Relaxed structures from a DFT study of an adlayer of NH on Mo(111)

They can include metastable forms and reference structures, such as a clean host or a free molecule. Learned potentials proposed many of the starting structures, and made any amorphous part.

A slab (H11Mo84N11), relaxed in rev-vdW-DF2 with the first 42 atoms held:
106
Lattice="11.7814 0 0 -5.8907 10.203 0 0 0 27.5" pbc="T T F"
Mo 9.257 0.486 6
Mo 1.683 1.943 6
Mo 5.891 3.401 6
Mo -1.683 4.859 6
Mo 2.525 6.316 6
Mo 6.732 7.774 6
Mo -0.841 9.231 6
Mo 6.732 0.972 6.909
Mo -0.841 2.429 6.909
Mo 3.366 3.887 6.909
Mo 7.574 5.344 6.909
Mo 0 6.802 6.909
Mo 4.208 8.26 6.909
Mo -3.366 9.717 6.909
Mo 0 0 7.818
Mo 4.208 1.458 7.818
Mo 8.415 2.915 7.818
Mo 0.842 4.373 7.818
Mo 5.049 5.83 7.818
Mo -2.525 7.288 7.818
Mo 1.683 8.745 7.818
Mo 9.257 0.486 8.727
Mo 1.683 1.943 8.727
Mo 5.891 3.401 8.727
Mo -1.683 4.859 8.727
Mo 2.525 6.316 8.727
Mo 6.732 7.774 8.727
Mo -0.841 9.231 8.727
Mo 6.732 0.972 9.636
Mo -0.841 2.429 9.636
Mo 3.366 3.887 9.636
Mo 7.574 5.344 9.636
Mo 0 6.802 9.636
Mo 4.208 8.26 9.636
Mo -3.366 9.717 9.636
Mo 0 0 10.545
Mo 4.208 1.458 10.545
Mo 8.415 2.915 10.545
Mo 0.842 4.373 10.545
Mo 5.049 5.83 10.545
Mo -2.525 7.288 10.545
Mo 1.683 8.745 10.545
Mo 5.901 3.384 11.45
Mo 2.518 6.321 11.42
Mo 9.255 0.486 11.463
Mo 1.682 1.933 11.468
Mo -1.689 4.862 11.466
Mo 6.732 7.797 11.467
Mo -0.849 9.234 11.478
Mo 3.369 3.866 12.269
Mo 4.213 8.283 12.326
Mo 6.728 0.956 12.402
Mo -0.847 2.414 12.379
Mo 7.564 5.359 12.418
Mo -0.014 6.806 12.367
Mo -3.365 9.723 12.448
Mo 5.016 5.844 13.247
Mo -0.01 0.021 13.346
Mo 4.235 1.446 13.348
Mo 8.426 2.89 13.269
Mo 0.84 4.372 13.28
Mo -2.561 7.291 13.315
Mo 1.686 8.729 13.317
Mo 2.563 6.311 14.103
Mo 5.94 3.404 14.219
Mo -1.662 4.804 14.241
Mo 9.202 0.466 14.267
Mo 1.672 1.946 14.28
Mo 6.74 7.769 14.324
Mo -0.831 9.267 14.315
Mo 3.373 3.964 14.877
Mo -0.037 6.79 14.974
Mo 4.206 8.179 15.022
Mo 7.36 5.4 15.065
Mo -0.76 2.537 15.202
Mo -3.34 9.757 15.192
Mo 6.729 0.754 15.304
Mo 8.38 2.961 15.69
Mo -2.374 7.114 15.823
Mo 5.645 10.148 15.834
Mo 4.239 1.844 15.923
Mo 0.937 4.485 15.899
Mo 4.867 5.741 15.891
Mo 1.816 8.52 15.988
N 1.625 6.428 16.124
N 9.813 1.181 16.186
N 6.254 2.544 16.213
N -2.691 5.025 16.186
N 2.321 1.296 16.274
N -4.77 8.727 16.276
N -1.775 8.988 16.291
N 3.945 3.944 16.865
H 2.385 6.514 16.875
N 3.93 7.391 16.928
N -0.056 3.195 16.97
N 1.291 10.09 17.044
H 9.415 0.941 17.105
H 1.747 1.6 17.07
H 6.105 3.046 17.101
H -2.208 4.843 17.081
H 7.01 8.126 17.108
H -1.2 9.298 17.082
H 3.291 4.015 17.661
H 4.331 7.847 17.759
H -0.073 2.788 17.911
H 7.341 0.301 17.971

A slab (H14Mo84N14), relaxed in rev-vdW-DF2 with the first 42 atoms held:
112
Lattice="11.7814 0 0 -5.8907 10.203 0 0 0 27.5" pbc="T T F"
Mo 9.257 0.486 6
Mo 1.683 1.943 6
Mo 5.891 3.401 6
Mo -1.683 4.859 6
Mo 2.525 6.316 6
Mo 6.732 7.774 6
Mo -0.841 9.231 6
Mo 6.732 0.972 6.909
Mo -0.841 2.429 6.909
Mo 3.366 3.887 6.909
Mo 7.574 5.344 6.909
Mo 0 6.802 6.909
Mo 4.208 8.26 6.909
Mo -3.366 9.717 6.909
Mo 0 0 7.818
Mo 4.208 1.458 7.818
Mo 8.415 2.915 7.818
Mo 0.842 4.373 7.818
Mo 5.049 5.83 7.818
Mo -2.525 7.288 7.818
Mo 1.683 8.745 7.818
Mo 9.257 0.486 8.727
Mo 1.683 1.943 8.727
Mo 5.891 3.401 8.727
Mo -1.683 4.859 8.727
Mo 2.525 6.316 8.727
Mo 6.732 7.774 8.727
Mo -0.841 9.231 8.727
Mo 6.732 0.972 9.636
Mo -0.841 2.429 9.636
Mo 3.366 3.887 9.636
Mo 7.574 5.344 9.636
Mo 0 6.802 9.636
Mo 4.208 8.26 9.636
Mo -3.366 9.717 9.636
Mo 0 0 10.545
Mo 4.208 1.458 10.545
Mo 8.415 2.915 10.545
Mo 0.842 4.373 10.545
Mo 5.049 5.83 10.545
Mo -2.525 7.288 10.545
Mo 1.683 8.745 10.545
Mo 5.896 3.397 11.433
Mo 6.727 7.787 11.432
Mo -0.842 9.216 11.44
Mo 9.241 0.475 11.471
Mo 1.677 1.949 11.46
Mo -1.647 4.839 11.479
Mo 2.505 6.333 11.488
Mo 7.603 5.333 12.338
Mo -3.369 9.687 12.269
Mo 6.705 0.948 12.361
Mo -0.833 2.417 12.424
Mo 3.365 3.904 12.387
Mo 0.007 6.784 12.403
Mo 4.168 8.279 12.43
Mo 5.066 5.874 13.198
Mo 4.194 1.498 13.289
Mo 8.418 2.916 13.28
Mo -2.512 7.198 13.301
Mo 5.843 10.148 13.331
Mo 0.905 4.344 13.396
Mo 1.62 8.739 13.409
Mo 1.736 1.85 14.121
Mo 5.903 3.374 14.098
Mo 6.612 7.76 14.13
Mo -0.936 9.232 14.121
Mo 9.097 0.507 14.217
Mo 2.521 6.396 14.224
Mo -1.629 4.854 14.283
Mo -3.368 9.556 14.88
Mo 7.546 5.276 15.013
Mo -0.869 2.244 15.077
Mo 3.702 4.258 15.102
Mo 6.633 1.109 15.163
Mo -0.011 6.678 15.279
Mo 3.972 8.571 15.615
Mo 3.883 1.439 15.913
Mo 8.457 3.037 15.914
Mo -2.561 7.277 15.892
Mo 1.25 3.959 15.998
N 5.707 4.487 15.964
N 3.678 6.382 16.002
Mo 1.138 8.836 16.045
N 10.091 0.486 16.091
Mo -5.536 10.115 16.146
N -0.625 10.083 16.099
N 0.823 1.966 16.222
N -1.538 3.854 16.212
Mo 5.745 6.607 16.23
N 3.122 3.204 16.823
H 5.868 3.893 16.791
N 0.876 5.617 16.846
H 3.07 6.354 16.834
N 7.15 1.958 16.894
N 7.709 6.306 16.929
H -0.891 9.49 16.929
N -3.484 10.162 16.852
H 9.555 0.628 16.96
H -1.23 4.369 17.046
N -0.827 7.625 16.997
H 1.317 1.791 17.12
N 5.506 8.453 17.124
N 2.643 8.607 17.195
H -3.193 9.541 17.623
H 6.79 1.864 17.849
H 3.391 3.476 17.78
H 7.847 5.762 17.793
H 0.927 6.002 17.799
H -0.651 7.146 17.893
H 5.228 8.52 18.115
H 2.856 8.3 18.154

A slab (H14Mo84N14), relaxed in rev-vdW-DF2 with the first 42 atoms held:
112
Lattice="11.7814 0 0 -5.8907 10.203 0 0 0 27.5" pbc="T T F"
Mo 9.257 0.486 6
Mo 1.683 1.943 6
Mo 5.891 3.401 6
Mo -1.683 4.859 6
Mo 2.525 6.316 6
Mo 6.732 7.774 6
Mo -0.841 9.231 6
Mo 6.732 0.972 6.909
Mo -0.841 2.429 6.909
Mo 3.366 3.887 6.909
Mo 7.574 5.344 6.909
Mo 0 6.802 6.909
Mo 4.208 8.26 6.909
Mo -3.366 9.717 6.909
Mo 0 0 7.818
Mo 4.208 1.458 7.818
Mo 8.415 2.915 7.818
Mo 0.842 4.373 7.818
Mo 5.049 5.83 7.818
Mo -2.525 7.288 7.818
Mo 1.683 8.745 7.818
Mo 9.257 0.486 8.727
Mo 1.683 1.943 8.727
Mo 5.891 3.401 8.727
Mo -1.683 4.859 8.727
Mo 2.525 6.316 8.727
Mo 6.732 7.774 8.727
Mo -0.841 9.231 8.727
Mo 6.732 0.972 9.636
Mo -0.841 2.429 9.636
Mo 3.366 3.887 9.636
Mo 7.574 5.344 9.636
Mo 0 6.802 9.636
Mo 4.208 8.26 9.636
Mo -3.366 9.717 9.636
Mo 0 0 10.545
Mo 4.208 1.458 10.545
Mo 8.415 2.915 10.545
Mo 0.842 4.373 10.545
Mo 5.049 5.83 10.545
Mo -2.525 7.288 10.545
Mo 1.683 8.745 10.545
Mo 1.676 1.948 11.447
Mo 5.902 3.408 11.428
Mo 6.734 7.784 11.43
Mo -0.845 9.211 11.436
Mo 9.246 0.473 11.473
Mo -1.65 4.844 11.497
Mo 2.498 6.335 11.486
Mo -3.368 9.697 12.254
Mo 6.715 0.957 12.356
Mo -0.825 2.412 12.438
Mo 3.353 3.922 12.38
Mo 7.616 5.332 12.356
Mo -0.021 6.778 12.417
Mo 4.16 8.279 12.427
Mo 4.202 1.513 13.234
Mo 5.067 5.884 13.196
Mo 8.429 2.895 13.285
Mo 5.849 10.138 13.315
Mo 0.903 4.327 13.403
Mo -2.524 7.211 13.38
Mo 1.612 8.744 13.4
Mo 1.745 1.843 14.13
Mo 5.89 3.378 14.086
Mo 6.615 7.762 14.083
Mo -0.927 9.238 14.097
Mo 9.111 0.497 14.235
Mo 2.464 6.415 14.209
Mo -1.623 4.819 14.312
Mo -3.33 9.664 14.871
Mo 7.567 5.255 15.023
Mo -0.817 2.176 15.11
Mo 3.695 4.336 15.099
Mo 6.653 1.109 15.15
Mo -0.056 6.604 15.289
Mo 3.895 8.531 15.641
Mo 4.027 1.613 15.784
Mo 8.465 3.026 15.924
N 5.704 4.485 15.948
Mo 1.265 3.866 16.029
N 3.592 6.353 16.012
N 10.108 0.429 16.116
Mo -2.698 7.465 16.078
Mo 1.046 8.821 16.06
N -0.644 10.121 16.082
Mo 5.676 6.583 16.174
Mo -5.568 9.89 16.162
N 0.892 1.8 16.261
N -1.513 3.757 16.254
N 3.16 3.225 16.819
H 5.861 3.901 16.784
H 2.993 6.32 16.849
N 7.133 1.98 16.893
N 0.772 5.527 16.852
N 7.617 6.326 16.898
N -0.807 7.672 16.944
N -3.619 9.288 16.881
H -0.975 9.646 16.946
H 9.584 0.599 16.988
H -1.196 4.311 17.057
H 1.338 1.7 17.192
N 5.352 8.341 17.162
N 2.539 8.571 17.209
H -3.198 9.819 17.659
H 3.473 3.499 17.763
H 7.76 5.823 17.785
H 0.81 5.886 17.816
H 6.807 1.826 17.853
H -0.695 7.209 17.861
H 2.758 8.237 18.158
H 5.149 8.386 18.17

A slab (H14Mo84N14), relaxed in rev-vdW-DF2 with the first 42 atoms held:
112
Lattice="11.7814 0 0 -5.8907 10.203 0 0 0 27.5" pbc="T T F"
Mo 9.257 0.486 6
Mo 1.683 1.943 6
Mo 5.891 3.401 6
Mo -1.683 4.859 6
Mo 2.525 6.316 6
Mo 6.732 7.774 6
Mo -0.841 9.231 6
Mo 6.732 0.972 6.909
Mo -0.841 2.429 6.909
Mo 3.366 3.887 6.909
Mo 7.574 5.344 6.909
Mo 0 6.802 6.909
Mo 4.208 8.26 6.909
Mo -3.366 9.717 6.909
Mo 0 0 7.818
Mo 4.208 1.458 7.818
Mo 8.415 2.915 7.818
Mo 0.842 4.373 7.818
Mo 5.049 5.83 7.818
Mo -2.525 7.288 7.818
Mo 1.683 8.745 7.818
Mo 9.257 0.486 8.727
Mo 1.683 1.943 8.727
Mo 5.891 3.401 8.727
Mo -1.683 4.859 8.727
Mo 2.525 6.316 8.727
Mo 6.732 7.774 8.727
Mo -0.841 9.231 8.727
Mo 6.732 0.972 9.636
Mo -0.841 2.429 9.636
Mo 3.366 3.887 9.636
Mo 7.574 5.344 9.636
Mo 0 6.802 9.636
Mo 4.208 8.26 9.636
Mo -3.366 9.717 9.636
Mo 0 0 10.545
Mo 4.208 1.458 10.545
Mo 8.415 2.915 10.545
Mo 0.842 4.373 10.545
Mo 5.049 5.83 10.545
Mo -2.525 7.288 10.545
Mo 1.683 8.745 10.545
Mo 5.899 3.404 11.428
Mo 6.735 7.785 11.433
Mo -0.846 9.211 11.446
Mo 9.247 0.479 11.466
Mo 1.678 1.954 11.452
Mo -1.651 4.848 11.496
Mo 2.502 6.332 11.475
Mo -3.366 9.705 12.252
Mo 6.708 0.952 12.354
Mo -0.821 2.421 12.44
Mo 3.352 3.919 12.383
Mo 7.611 5.332 12.353
Mo -0.021 6.78 12.426
Mo 4.162 8.274 12.421
Mo 4.208 1.504 13.249
Mo 5.067 5.875 13.196
Mo 8.425 2.895 13.286
Mo 5.843 10.148 13.314
Mo 0.896 4.358 13.409
Mo -2.536 7.219 13.393
Mo 1.626 8.744 13.357
Mo 1.744 1.886 14.132
Mo 5.894 3.361 14.086
Mo 6.608 7.761 14.07
Mo -0.939 9.217 14.144
Mo 9.117 0.497 14.216
Mo 2.458 6.391 14.185
Mo -1.609 4.827 14.276
Mo -3.348 9.719 14.847
Mo 7.552 5.24 15.023
Mo -0.821 2.184 15.117
Mo 3.689 4.303 15.097
Mo 6.658 1.091 15.154
Mo -0.093 6.67 15.418
Mo 3.972 8.514 15.579
Mo 4.082 1.553 15.804
Mo 8.49 3.017 15.904
N 5.692 4.447 15.948
Mo 1.211 8.817 15.927
N 3.608 6.338 15.979
N 10.129 0.418 16.088
Mo 1.272 3.882 16.067
Mo -2.832 7.442 16.073
N -0.576 10.017 16.127
N -1.494 3.823 16.218
Mo 5.686 6.541 16.188
Mo -5.545 9.899 16.16
N 0.888 1.824 16.268
N 3.171 3.182 16.814
H 5.867 3.855 16.776
H 2.988 6.325 16.804
N 7.168 1.964 16.89
N 0.861 5.572 16.898
N -3.616 9.28 16.862
H 9.589 0.55 16.955
H -1.246 4.38 17.044
N 7.582 6.236 16.953
N -1.156 7.262 17.049
H -0.904 9.567 16.999
N 5.393 8.326 17.134
H 1.339 1.712 17.196
N 2.65 8.586 17.151
H 3.511 3.489 17.738
H -3.18 9.771 17.658
H 7.732 5.713 17.826
H 6.905 1.754 17.858
H 0.709 5.759 17.901
H -0.902 7.148 18.042
H 2.812 8.149 18.069
H 5.107 8.395 18.121

A slab (H15Mo84N15), relaxed in rev-vdW-DF2 with the first 42 atoms held:
114
Lattice="11.7814 0 0 -5.8907 10.203 0 0 0 27.5" pbc="T T F"
Mo 9.257 0.486 6
Mo 1.683 1.943 6
Mo 5.891 3.401 6
Mo -1.683 4.859 6
Mo 2.525 6.316 6
Mo 6.732 7.774 6
Mo -0.841 9.231 6
Mo 6.732 0.972 6.909
Mo -0.841 2.429 6.909
Mo 3.366 3.887 6.909
Mo 7.574 5.344 6.909
Mo 0 6.802 6.909
Mo 4.208 8.26 6.909
Mo -3.366 9.717 6.909
Mo 0 0 7.818
Mo 4.208 1.458 7.818
Mo 8.415 2.915 7.818
Mo 0.842 4.373 7.818
Mo 5.049 5.83 7.818
Mo -2.525 7.288 7.818
Mo 1.683 8.745 7.818
Mo 9.257 0.486 8.727
Mo 1.683 1.943 8.727
Mo 5.891 3.401 8.727
Mo -1.683 4.859 8.727
Mo 2.525 6.316 8.727
Mo 6.732 7.774 8.727
Mo -0.841 9.231 8.727
Mo 6.732 0.972 9.636
Mo -0.841 2.429 9.636
Mo 3.366 3.887 9.636
Mo 7.574 5.344 9.636
Mo 0 6.802 9.636
Mo 4.208 8.26 9.636
Mo -3.366 9.717 9.636
Mo 0 0 10.545
Mo 4.208 1.458 10.545
Mo 8.415 2.915 10.545
Mo 0.842 4.373 10.545
Mo 5.049 5.83 10.545
Mo -2.525 7.288 10.545
Mo 1.683 8.745 10.545
Mo 1.674 1.955 11.445
Mo 5.907 3.416 11.421
Mo 6.747 7.786 11.431
Mo -0.85 9.208 11.446
Mo 9.244 0.478 11.464
Mo -1.656 4.856 11.496
Mo 2.499 6.329 11.473
Mo -3.365 9.716 12.286
Mo 6.7 0.953 12.351
Mo -0.825 2.415 12.425
Mo 3.363 3.91 12.381
Mo 7.61 5.333 12.358
Mo -0.036 6.795 12.426
Mo 4.167 8.264 12.415
Mo 4.22 1.509 13.22
Mo 5.073 5.89 13.209
Mo 8.436 2.894 13.285
Mo 1.618 8.74 13.342
Mo 5.868 10.138 13.294
Mo 0.878 4.353 13.392
Mo -2.543 7.248 13.418
Mo 1.774 1.921 14.135
Mo 5.881 3.368 14.087
Mo 6.636 7.769 14.055
Mo 9.113 0.461 14.189
Mo 2.449 6.372 14.165
Mo -0.943 9.276 14.185
Mo -1.611 4.838 14.26
Mo -3.284 9.799 14.924
Mo 3.655 4.213 15.045
Mo 7.561 5.223 15.034
Mo -0.849 2.08 15.081
Mo 6.668 1.131 15.164
Mo -0.097 6.693 15.388
Mo 3.969 8.443 15.55
Mo 8.585 3.006 15.885
N 3.586 6.266 15.945
Mo 1.236 8.774 15.92
Mo 0.975 3.882 16.037
N 5.674 4.396 15.961
N 10.117 0.337 16.07
Mo 4.042 1.589 16.09
Mo -2.881 7.429 16.14
Mo -5.561 9.809 16.149
N -0.424 9.967 16.129
N 0.874 1.723 16.199
N -1.295 3.847 16.179
Mo 5.656 6.474 16.184
N 2.899 3.361 16.756
H 5.858 3.8 16.782
H 2.956 6.233 16.765
H 9.571 0.48 16.931
N 7.28 1.945 16.877
N 0.858 5.641 16.869
N -3.679 9.193 16.883
N 7.547 6.191 16.973
N -1.204 7.212 17.025
H 1.404 1.718 17.087
H -1.354 4.338 17.085
N 5.368 8.253 17.124
N 2.675 8.518 17.131
H -0.799 9.796 17.078
H -3.178 9.755 17.599
H 3.183 3.739 17.675
H 6.851 1.842 17.804
H 7.683 5.663 17.845
N 4.062 1.226 17.914
H 0.739 5.834 17.874
H -0.941 7.095 18.016
H 2.824 8.073 18.046
H 5.077 8.332 18.109
H 3.645 1.74 18.704

A slab (H15Mo84N15), relaxed in rev-vdW-DF2 with the first 42 atoms held:
114
Lattice="11.7814 0 0 -5.8907 10.203 0 0 0 27.5" pbc="T T F"
Mo 9.257 0.486 6
Mo 1.683 1.943 6
Mo 5.891 3.401 6
Mo -1.683 4.859 6
Mo 2.525 6.316 6
Mo 6.732 7.774 6
Mo -0.841 9.231 6
Mo 6.732 0.972 6.909
Mo -0.841 2.429 6.909
Mo 3.366 3.887 6.909
Mo 7.574 5.344 6.909
Mo 0 6.802 6.909
Mo 4.208 8.26 6.909
Mo -3.366 9.717 6.909
Mo 0 0 7.818
Mo 4.208 1.458 7.818
Mo 8.415 2.915 7.818
Mo 0.842 4.373 7.818
Mo 5.049 5.83 7.818
Mo -2.525 7.288 7.818
Mo 1.683 8.745 7.818
Mo 9.257 0.486 8.727
Mo 1.683 1.943 8.727
Mo 5.891 3.401 8.727
Mo -1.683 4.859 8.727
Mo 2.525 6.316 8.727
Mo 6.732 7.774 8.727
Mo -0.841 9.231 8.727
Mo 6.732 0.972 9.636
Mo -0.841 2.429 9.636
Mo 3.366 3.887 9.636
Mo 7.574 5.344 9.636
Mo 0 6.802 9.636
Mo 4.208 8.26 9.636
Mo -3.366 9.717 9.636
Mo 0 0 10.545
Mo 4.208 1.458 10.545
Mo 8.415 2.915 10.545
Mo 0.842 4.373 10.545
Mo 5.049 5.83 10.545
Mo -2.525 7.288 10.545
Mo 1.683 8.745 10.545
Mo 5.903 3.418 11.431
Mo 6.744 7.783 11.433
Mo -0.845 9.207 11.417
Mo 9.247 0.471 11.47
Mo 1.675 1.95 11.452
Mo -1.665 4.843 11.496
Mo 2.502 6.321 11.48
Mo 6.706 0.959 12.343
Mo -3.351 9.712 12.319
Mo -0.828 2.41 12.425
Mo 3.357 3.913 12.399
Mo 7.604 5.334 12.369
Mo -0.026 6.771 12.398
Mo 4.167 8.275 12.416
Mo 4.221 1.515 13.209
Mo 5.073 5.892 13.214
Mo 8.409 2.888 13.284
Mo 5.905 10.138 13.297
Mo 0.872 4.318 13.391
Mo -2.539 7.24 13.392
Mo 1.643 8.722 13.366
Mo -0.83 9.185 14.015
Mo 5.865 3.379 14.12
Mo 6.648 7.799 14.06
Mo 9.107 0.477 14.17
Mo 1.781 1.871 14.184
Mo 2.453 6.4 14.19
Mo -1.651 4.83 14.301
Mo 7.561 5.242 15.045
Mo -3.106 9.834 15.011
Mo 6.577 1.078 15.143
Mo -0.866 2.091 15.061
Mo 3.637 4.26 15.079
Mo -0.077 6.626 15.259
Mo 3.837 8.478 15.611
Mo 8.513 2.959 15.886
Mo 0.886 3.899 16.012
N 5.67 4.476 15.972
N 3.538 6.321 15.988
N -0.954 10.175 15.962
N 10.089 0.351 16.075
Mo -2.767 7.479 16.092
Mo -5.586 9.804 16.097
N 0.844 1.715 16.198
Mo 3.983 1.856 16.188
N -1.384 3.792 16.192
Mo 5.621 6.566 16.159
Mo 0.821 8.863 16.217
N 2.753 3.547 16.818
H 5.827 3.915 16.822
H 2.954 6.281 16.837
H 9.583 0.568 16.947
N 7.181 1.898 16.859
N 0.686 5.629 16.859
N 7.566 6.324 16.893
N -0.887 7.725 16.913
N -3.71 9.234 16.908
H -1.108 9.809 16.924
H 1.328 1.729 17.111
H -1.361 4.261 17.11
N 5.287 8.313 17.145
N 2.463 8.598 17.131
H 6.638 1.922 17.735
H 2.994 3.99 17.72
H 1.072 6.056 17.712
H -3.33 9.733 17.727
H 7.701 5.838 17.792
H -0.755 7.224 17.806
N 4.253 1.679 17.995
H 2.678 8.88 18.097
H 5.119 8.342 18.16
H 3.985 2.19 18.848

A slab (H15Mo84N15), relaxed in rev-vdW-DF2 with the first 42 atoms held:
114
Lattice="11.7814 0 0 -5.8907 10.203 0 0 0 27.5" pbc="T T F"
Mo 9.257 0.486 6
Mo 1.683 1.943 6
Mo 5.891 3.401 6
Mo -1.683 4.859 6
Mo 2.525 6.316 6
Mo 6.732 7.774 6
Mo -0.841 9.231 6
Mo 6.732 0.972 6.909
Mo -0.841 2.429 6.909
Mo 3.366 3.887 6.909
Mo 7.574 5.344 6.909
Mo 0 6.802 6.909
Mo 4.208 8.26 6.909
Mo -3.366 9.717 6.909
Mo 0 0 7.818
Mo 4.208 1.458 7.818
Mo 8.415 2.915 7.818
Mo 0.842 4.373 7.818
Mo 5.049 5.83 7.818
Mo -2.525 7.288 7.818
Mo 1.683 8.745 7.818
Mo 9.257 0.486 8.727
Mo 1.683 1.943 8.727
Mo 5.891 3.401 8.727
Mo -1.683 4.859 8.727
Mo 2.525 6.316 8.727
Mo 6.732 7.774 8.727
Mo -0.841 9.231 8.727
Mo 6.732 0.972 9.636
Mo -0.841 2.429 9.636
Mo 3.366 3.887 9.636
Mo 7.574 5.344 9.636
Mo 0 6.802 9.636
Mo 4.208 8.26 9.636
Mo -3.366 9.717 9.636
Mo 0 0 10.545
Mo 4.208 1.458 10.545
Mo 8.415 2.915 10.545
Mo 0.842 4.373 10.545
Mo 5.049 5.83 10.545
Mo -2.525 7.288 10.545
Mo 1.683 8.745 10.545
Mo 5.891 3.421 11.433
Mo -1.652 4.848 11.449
Mo 9.242 0.47 11.475
Mo 1.685 1.944 11.461
Mo 2.532 6.323 11.511
Mo 6.699 7.759 11.46
Mo -0.82 9.228 11.454
Mo 7.592 5.358 12.3
Mo -3.364 9.703 12.274
Mo 6.706 0.964 12.394
Mo -0.839 2.4 12.404
Mo 3.387 3.905 12.355
Mo 0.02 6.81 12.38
Mo 4.165 8.245 12.449
Mo -2.503 7.256 13.239
Mo 4.225 1.454 13.283
Mo 8.425 2.933 13.259
Mo 0.874 4.353 13.329
Mo 5.87 10.153 13.316
Mo 1.656 8.716 13.406
Mo 5.007 5.868 13.485
Mo 6.017 3.5 14.078
Mo 6.717 7.786 14.095
Mo 9.089 0.48 14.185
Mo 1.752 1.902 14.188
Mo -1.615 4.913 14.2
Mo -0.903 9.249 14.202
Mo 2.453 6.313 14.32
Mo -3.337 9.573 14.893
Mo -0.916 2.218 15.035
Mo 3.571 3.731 15.003
Mo 7.61 5.399 14.982
Mo 6.606 1.226 15.214
Mo -0.073 6.8 15.245
Mo 4.222 8.477 15.514
N 4.212 6.246 15.556
Mo 8.551 3.092 15.845
N 5.262 2.897 15.95
Mo 0.938 4.075 15.896
Mo -2.607 7.244 15.861
Mo 1.356 8.94 15.946
N 10.12 0.422 16.01
Mo 3.816 1.381 16.119
N -1.297 3.985 16.148
Mo -5.482 10.162 16.124
N 0.777 1.978 16.169
N -0.479 10.007 16.206
H 3.734 5.772 16.345
N 1.51 5.969 16.271
N 2.762 3.337 16.849
H 5.642 3.349 16.795
Mo 5.937 6.623 16.782
H 9.55 0.558 16.86
N -3.48 10.175 16.875
N 7.573 1.849 16.959
N 7.869 6.113 17.033
N -0.978 7.1 17.019
N 2.875 8.441 17.023
H 1.271 2.028 17.081
H -1.362 4.483 17.051
H 1.967 6.336 17.115
H -0.784 9.529 17.076
N 5.655 8.547 17.204
H 3.207 3.849 17.626
H -3.239 9.548 17.658
H 8.112 5.538 17.849
H 7.128 1.87 17.886
H -0.673 6.778 17.946
H 3.023 8.131 17.994
N 5.236 5.702 18.141
H 5.234 8.72 18.129
H 4.809 4.964 18.714

A slab (H18Mo84N18), relaxed in rev-vdW-DF2 with the first 42 atoms held:
120
Lattice="11.7814 0 0 -5.8907 10.203 0 0 0 27.5" pbc="T T F"
Mo 9.257 0.486 6
Mo 1.683 1.943 6
Mo 5.891 3.401 6
Mo -1.683 4.859 6
Mo 2.525 6.316 6
Mo 6.732 7.774 6
Mo -0.841 9.231 6
Mo 6.732 0.972 6.909
Mo -0.841 2.429 6.909
Mo 3.366 3.887 6.909
Mo 7.574 5.344 6.909
Mo 0 6.802 6.909
Mo 4.208 8.26 6.909
Mo -3.366 9.717 6.909
Mo 0 0 7.818
Mo 4.208 1.458 7.818
Mo 8.415 2.915 7.818
Mo 0.842 4.373 7.818
Mo 5.049 5.83 7.818
Mo -2.525 7.288 7.818
Mo 1.683 8.745 7.818
Mo 9.257 0.486 8.727
Mo 1.683 1.943 8.727
Mo 5.891 3.401 8.727
Mo -1.683 4.859 8.727
Mo 2.525 6.316 8.727
Mo 6.732 7.774 8.727
Mo -0.841 9.231 8.727
Mo 6.732 0.972 9.636
Mo -0.841 2.429 9.636
Mo 3.366 3.887 9.636
Mo 7.574 5.344 9.636
Mo 0 6.802 9.636
Mo 4.208 8.26 9.636
Mo -3.366 9.717 9.636
Mo 0 0 10.545
Mo 4.208 1.458 10.545
Mo 8.415 2.915 10.545
Mo 0.842 4.373 10.545
Mo 5.049 5.83 10.545
Mo -2.525 7.288 10.545
Mo 1.683 8.745 10.545
Mo -1.705 4.866 11.415
Mo -0.853 9.239 11.432
Mo 9.277 0.48 11.453
Mo 1.678 1.933 11.46
Mo 5.89 3.394 11.496
Mo 2.528 6.324 11.469
Mo 6.746 7.775 11.453
Mo -0.021 6.844 12.34
Mo 6.707 1.002 12.405
Mo -0.809 2.414 12.372
Mo 3.349 3.917 12.404
Mo 7.574 5.303 12.367
Mo 4.239 8.228 12.406
Mo -3.387 9.677 12.377
Mo 0.771 4.447 13.22
Mo 4.171 1.457 13.271
Mo 8.428 2.864 13.269
Mo 5.102 5.8 13.29
Mo 1.735 8.805 13.279
Mo -2.538 7.26 13.375
Mo 5.889 10.17 13.397
Mo 9.274 0.482 14.063
Mo 1.776 1.875 14.121
Mo -1.656 4.873 14.112
Mo -0.935 9.34 14.062
Mo 2.398 6.395 14.192
Mo 6.802 7.671 14.204
Mo 5.683 3.389 14.434
Mo 3.092 4.042 14.998
Mo 7.603 4.993 15.044
Mo 0.1 7.116 14.988
Mo -0.549 2.555 15.097
Mo 6.691 0.912 15.178
Mo 4.28 8.033 15.154
Mo -3.388 9.724 15.246
N 1.448 2.963 15.935
N 0.096 9.084 15.892
N 7.145 3.087 15.984
N 3.476 6.092 15.997
Mo 11.415 0.081 16.142
N -1.465 4.134 16.067
Mo 4.342 1.29 16.207
Mo 8.957 2.184 16.155
Mo -2.47 6.96 16.206
N 6.143 7.653 16.152
N 4.46 3.246 16.267
Mo 0.514 4.847 16.257
Mo 5.437 5.844 16.328
Mo 2.12 8.876 16.509
H -0.525 9.15 16.712
H 1.669 2.41 16.776
N 1.366 0.138 16.88
N 7.802 0.666 16.94
H 6.728 3.156 16.929
H -1.931 4.397 16.949
N 8.108 5.666 16.93
H 2.931 6.152 16.868
N -0.647 6.535 16.876
N -2.667 8.697 16.864
N 10.737 1.719 17.037
H 6.529 8.115 16.985
N 4.118 9.111 16.99
H 4.739 3.648 17.177
H -0.279 7.055 17.688
H 1.765 0.391 17.795
H 7.228 0.898 17.768
H 4.395 8.608 17.846
H -2.806 8.992 17.841
N 4.585 0.85 17.92
H -0.672 2.168 17.885
N 1.4 4.971 17.87
H 7.809 5.352 17.86
N 1.79 7.811 17.869
N 5.372 5.439 18.085
H 2.1 4.378 18.342
H 1.637 6.849 18.272
H 4.873 0.535 18.852
H 5.035 5.308 19.044
